Relaxed structures: NaAlSnSe4

In NaAlSnSe4, a fraction x of the Se atoms was replaced by Te. Every composition used one cell of 7 atoms with 4 of these sites, and the atoms and the lattice relaxed.

NaAlSnSe4 (I-4), relaxed in PBEsol (our DFT code):
{"group": "I-4", "cell": {"a": 6.548, "c": 9.37}, "sites": [["Al", "2d", 0, 0.5, 0.75], ["Na", "2a", 0, 0, 0], ["Se", "8g", 0.2155, 0.2389, 0.6523], ["Sn", "2b", 0, 0, 0.5]]}

NaAlSnSe4 (I-4), relaxed in AM05 (VASP):
{"group": "I-4", "cell": {"a": 6.592, "c": 9.617}, "sites": [["Al", "2d", 0, 0.5, 0.75], ["Na", "2a", 0, 0, 0], ["Se", "8g", 0.2095, 0.2416, 0.649], ["Sn", "2b", 0, 0, 0.5]]}

NaAlSnSe4 (I-4), relaxed in SCAN (GPAW):
{"group": "I-4", "cell": {"a": 6.552, "c": 9.552}, "sites": [["Al", "2d", 0, 0.5, 0.75], ["Na", "2a", 0, 0, 0], ["Se", "8g", 0.212, 0.2423, 0.6481], ["Sn", "2b", 0, 0, 0.5]]}

NaAlSnSe4 (I-4), relaxed in MS1 (VASP):
{"group": "I-4", "cell": {"a": 6.579, "c": 9.851}, "sites": [["Al", "2d", 0, 0.5, 0.75], ["Na", "2a", 0, 0, 0], ["Se", "8g", 0.2086, 0.2452, 0.6454], ["Sn", "2b", 0, 0, 0.5]]}

NaAlSnSe4 (I-4), relaxed in LDA (CP2K):
{"group": "I-4", "cell": {"a": 6.388, "c": 9.374}, "sites": [["Al", "2d", 0, 0.5, 0.75], ["Na", "2a", 0, 0, 0], ["Se", "8g", 0.2222, 0.2351, 0.6535], ["Sn", "2b", 0, 0, 0.5]]}

NaAlSnTeSe3 (P1), relaxed in PBEsol (our DFT code):
7
Lattice="-3.5179 3.2497 4.9349 3.2848 -3.2337 4.7684 3.5154 3.2304 -4.9251" pbc="T T T"
Se 1.773 4.724 -1.501
Sn 3.354 3.279 -0.115
Na 0.076 6.315 0.246
Se 1.952 1.732 1.357
Al 3.393 0.066 2.294
Te 1.514 -1.497 3.278
Se 1.242 1.594 6.281

NaAlSnTeSe3 (P1), relaxed in AM05 (VASP):
7
Lattice="-3.5476 3.2614 5.0403 3.3025 -3.2653 4.8761 3.5582 3.2761 -5.0433" pbc="T T T"
Na 3.63 3.112 -4.786
Se 1.773 4.726 -1.505
Sn 3.392 3.311 -0.125
Se 2.017 1.735 1.348
Al 3.422 0.069 2.337
Te 1.54 -1.468 3.363
Se 1.215 1.613 6.383

NaAlSnTeSe3 (P1), relaxed in LDA (CP2K):
7
Lattice="-3.4236 3.1883 4.9513 3.2289 -3.1513 4.7929 3.3973 3.1227 -4.928" pbc="T T T"
Te 4.856 1.61 -1.625
Se 1.738 4.637 -1.506
Na 0.06 6.158 0.221
Se 1.857 1.695 1.394
Al 3.314 0.056 2.325
Sn -0.144 0.067 4.833
Se 1.263 1.542 6.325

NaAlSnTe2Se2 (C2), relaxed in PBEsol (our DFT code):
{"group": "C2", "cell": {"a": 9.454, "b": 10.015, "c": 6.415, "beta": 132.28}, "sites": [["Al", "2b", 0, 0.7399, 0.5], ["Na", "2a", 0, 0.0425, 0], ["Se", "4c", 0.2, 0.6445, 0.9617], ["Sn", "2a", 0, 0.4929, 0], ["Te", "4c", 0.2369, 0.3429, 0.4846]]}

NaAlSnTe2Se2 (C2), relaxed in AM05 (VASP):
{"group": "C2", "cell": {"a": 9.592, "b": 10.191, "c": 6.494, "beta": 132.51}, "sites": [["Al", "2b", 0, 0.739, 0.5], ["Na", "2a", 0, 0.044, 0], ["Se", "4c", 0.1944, 0.6413, 0.9538], ["Sn", "2a", 0, 0.4937, 0], ["Te", "4c", 0.2408, 0.3453, 0.4797]]}

NaAlSnTe2Se2 (C2), relaxed in SCAN (GPAW):
{"group": "C2", "cell": {"a": 9.526, "b": 10.163, "c": 6.464, "beta": 132.49}, "sites": [["Al", "2b", 0, 0.7389, 0.5], ["Na", "2a", 0, 0.0454, 0], ["Se", "4c", 0.1955, 0.64, 0.9536], ["Sn", "2a", 0, 0.4927, 0], ["Te", "4c", 0.2415, 0.3465, 0.4834]]}

NaAlSnTe2Se2 (C2), relaxed in MS1 (VASP):
{"group": "C2", "cell": {"a": 9.524, "b": 10.362, "c": 6.531, "beta": 132.32}, "sites": [["Al", "2b", 0, 0.7396, 0.5], ["Na", "2a", 0, 0.0339, 0], ["Se", "4c", 0.1941, 0.6407, 0.9479], ["Sn", "2a", 0, 0.4962, 0], ["Te", "4c", 0.2398, 0.3494, 0.4758]]}

NaAlSnTe2Se2 (C2), relaxed in LDA (CP2K):
{"group": "C2", "cell": {"a": 9.162, "b": 10.099, "c": 6.243, "beta": 131.94}, "sites": [["Al", "2b", 0, 0.7415, 0.5], ["Na", "2a", 0, 0.0371, 0], ["Se", "4c", 0.2054, 0.646, 0.969], ["Sn", "2a", 0, 0.4933, 0], ["Te", "4c", 0.2313, 0.3431, 0.488]]}

NaAlSnTe3Se (P1), relaxed in PBEsol (our DFT code):
7
Lattice="-3.5071 3.4601 5.0662 3.5365 -3.309 4.9846 3.4814 3.2833 -4.9651" pbc="T T T"
Te 5.127 1.735 -1.519
Te 1.812 4.907 -1.492
Sn 3.453 3.291 0.026
Na 0.125 0.092 0.197
Se 2.038 1.762 1.525
Al 3.454 0.084 2.473
Te 1.508 1.665 6.578

NaAlSnTe3Se (P1), relaxed in AM05 (VASP):
7
Lattice="-3.5499 3.4962 5.2183 3.5443 -3.3235 5.0968 3.5373 3.3118 -5.1012" pbc="T T T"
Te 1.817 4.917 -1.5
Sn 3.497 3.338 0.025
Na 0.118 0.069 0.212
Se 2.099 1.762 1.498
Al 3.481 0.1 2.521
Te 1.67 -1.487 3.566
Te 1.456 1.706 6.739

NaAlSnTe3Se (P1), relaxed in LDA (CP2K):
7
Lattice="-3.3945 3.3474 5.1172 3.4638 -3.2386 5.0869 3.352 3.195 -5.0393" pbc="T T T"
Te 4.932 1.602 -1.536
Sn 3.338 3.175 0.034
Na 0.112 0.14 0.162
Se 1.946 1.714 1.581
Al 3.365 0.05 2.533
Te -1.587 1.609 3.537
Te 1.55 1.572 6.656

NaAlSnTe4 (I-4), relaxed in PBEsol (our DFT code):
{"group": "I-4", "cell": {"a": 6.993, "c": 10.235}, "sites": [["Al", "2d", 0, 0.5, 0.75], ["Na", "2a", 0, 0, 0], ["Sn", "2b", 0, 0, 0.5], ["Te", "8g", 0.2247, 0.2342, 0.6542]]}

NaAlSnTe4 (I-4), relaxed in AM05 (VASP):
{"group": "I-4", "cell": {"a": 7.053, "c": 10.542}, "sites": [["Al", "2d", 0, 0.5, 0.75], ["Na", "2a", 0, 0, 0], ["Sn", "2b", 0, 0, 0.5], ["Te", "8g", 0.2177, 0.2373, 0.6505]]}

NaAlSnTe4 (I-4), relaxed in SCAN (GPAW):
{"group": "I-4", "cell": {"a": 7.044, "c": 10.44}, "sites": [["Al", "2d", 0, 0.5, 0.75], ["Na", "2a", 0, 0, 0], ["Sn", "2b", 0, 0, 0.5], ["Te", "8g", 0.2189, 0.2383, 0.6496]]}

NaAlSnTe4 (I-4), relaxed in MS1 (VASP):
{"group": "I-4", "cell": {"a": 7.059, "c": 10.756}, "sites": [["Al", "2d", 0, 0.5, 0.75], ["Na", "2a", 0, 0, 0], ["Sn", "2b", 0, 0, 0.5], ["Te", "8g", 0.2162, 0.2399, 0.6474]]}

NaAlSnTe4 (I-4), relaxed in LDA (CP2K):
{"group": "I-4", "cell": {"a": 6.778, "c": 10.46}, "sites": [["Al", "2d", 0, 0.5, 0.75], ["Na", "2a", 0, 0, 0], ["Sn", "2b", 0, 0, 0.5], ["Te", "8g", 0.231, 0.7672, 0.3466]]}
